Relaxed structures from a DFT study of a free-standing (100) film of 3 cation layers cut from antipolar orthorhombic (Pbca) ZrO2; indexed on a 10.1 × 5.3 × 5.1 Å cell, bare

They can include metastable forms, forms that only their symmetry keeps from distorting, and reference structures, such as a clean host or a free molecule. Many lattices were held, and may come from another functional. Learned potentials proposed many of the starting structures, and made any amorphous part.

A film (12 O and 6 Zr atoms), relaxed in r2SCAN+rVV10:
18
Lattice="5.0853 0 0 0 5.2627 0 0 0 21.2" pbc="T T F"
O 2.51 1.502 6.998
O 1.9 4.181 7.277
Zr 3.205 0.092 8.177
Zr 1.308 2.531 8.16
O 4.501 1.971 8.851
O 1.942 0.919 9.403
O 4.654 4.513 9.699
O 2.135 3.516 9.815
Zr 3.892 2.846 10.676
Zr 1.246 5.039 10.975
O 5.026 1.323 11.657
O 2.51 1.362 11.772
O 0.014 3.819 12.226
O 2.58 4.079 12.343
Zr 3.846 0.386 13.151
Zr 1.364 2.327 13.152
O 0.48 0.796 14.068
O 2.988 1.825 14.202

A film (12 O and 6 Zr atoms), relaxed in r2SCAN+rVV10:
18
Lattice="5.0853 0 0 0 5.2627 0 0 0 21.1" pbc="T T F"
O 2.638 1.742 7.012
O 0.031 4.191 7.383
Zr 3.696 0.29 8.101
Zr 1.178 2.604 8.052
O 4.588 1.836 8.985
O 1.938 0.549 9.097
O 2.021 3.284 9.722
O 4.444 4.538 9.932
Zr 3.825 2.836 10.82
Zr 1.26 5.008 10.79
O 5.056 1.29 11.646
O 2.5 1.268 11.66
O 2.567 3.982 12.202
O 0.025 3.771 12.303
Zr 3.876 0.282 13.065
Zr 1.334 2.227 13.107
O 0.448 0.746 14.069
O 2.998 1.738 14.088

A film (12 O and 6 Zr atoms), relaxed in r2SCAN+rVV10:
18
Lattice="5.0853 0 0 0 5.2627 0 0 0 21.2" pbc="T T F"
O 2.502 1.51 7.016
O 1.847 4.205 7.245
Zr 1.282 2.547 8.137
Zr 3.163 0.074 8.202
O 4.5 1.93 8.884
O 1.939 0.974 9.427
O 2.205 3.586 9.72
O 4.697 4.474 9.655
Zr 3.864 2.815 10.676
Zr 1.216 5.02 10.935
O 0.04 1.323 11.682
O 2.599 1.368 11.772
O 4.97 3.924 12.215
O 2.44 3.96 12.313
Zr 1.207 2.316 13.143
Zr 3.711 0.356 13.159
O 4.663 1.793 14.145
O 2.106 0.868 14.184

A film (12 O and 6 Zr atoms), relaxed in r2SCAN+rVV10:
18
Lattice="5.0853 0 0 0 5.2627 0 0 0 21.1" pbc="T T F"
O 0.071 0.924 6.983
O 2.556 3.677 7.398
Zr 3.71 0.031 8.034
Zr 1.12 2.328 8.111
O 2.018 0.763 8.975
O 4.459 1.965 9.139
O 4.604 4.516 9.63
O 1.902 3.309 9.947
Zr 3.782 2.847 10.786
Zr 1.262 5.024 10.812
O 2.584 1.291 11.641
O 0.025 1.309 11.672
O 5.006 3.982 12.162
O 2.47 3.98 12.346
Zr 3.742 0.367 13.116
Zr 1.197 2.328 13.072
O 2.139 0.939 14.117
O 4.672 1.837 14.103

A film (12 O and 6 Zr atoms), relaxed in r2SCAN+rVV10:
18
Lattice="5.0853 0 0 0 5.2627 0 0 0 21.2" pbc="T T F"
O 4.722 0.304 6.993
O 2.179 2.937 6.994
Zr 0.859 1.586 7.865
Zr 3.401 4.219 7.867
O 2.305 0.452 8.71
O 4.847 3.08 8.708
O 5.068 0.744 9.734
O 2.527 3.379 9.736
Zr 3.994 2.22 10.599
Zr 1.451 4.853 10.601
O 2.525 1.068 11.466
O 5.069 3.695 11.464
O 4.846 1.362 12.491
O 2.302 3.996 12.493
Zr 3.398 0.228 13.337
Zr 0.856 2.858 13.335
O 2.177 1.511 14.207
O 4.72 4.141 14.206
